Relaxed crystal structures

PaSe (C2/m), relaxed in r2SCAN:
{"group": "C2/m", "cell": {"a": 6.604, "b": 4.042, "c": 4.208, "beta": 119.76}, "sites": [["Pa", "2a", 0, 0, 0], ["Se", "2d", 0, 0.5, 0.5]]}

PaSe (Fm-3m), no spin, relaxed in r2SCAN:
{"group": "Fm-3m", "cell": {"a": 5.739}, "sites": [["Pa", "4a", 0, 0, 0], ["Se", "4b", 0.5, 0.5, 0.5]]}

CoSe (P4/nmm), relaxed in PBE:
{"group": "P4/nmm", "origin": 1, "cell": {"a": 3.625, "c": 5.827}, "sites": [["Co", "2a", 0, 0, 0], ["Se", "2c", 0, 0.5, 0.2473]]}

PaSe (P-6m2), relaxed in r2SCAN:
{"group": "P-6m2", "cell": {"a": 3.763, "c": 4.082}, "sites": [["Pa", "1a", 0, 0, 0], ["Se", "1d", "1/3", "2/3", 0.5]]}

CuSe (F-43m), relaxed in PBE:
{"group": "F-43m", "cell": {"a": 5.499}, "sites": [["Cu", "4a", 0, 0, 0], ["Se", "4c", 0.25, 0.25, 0.25]]}
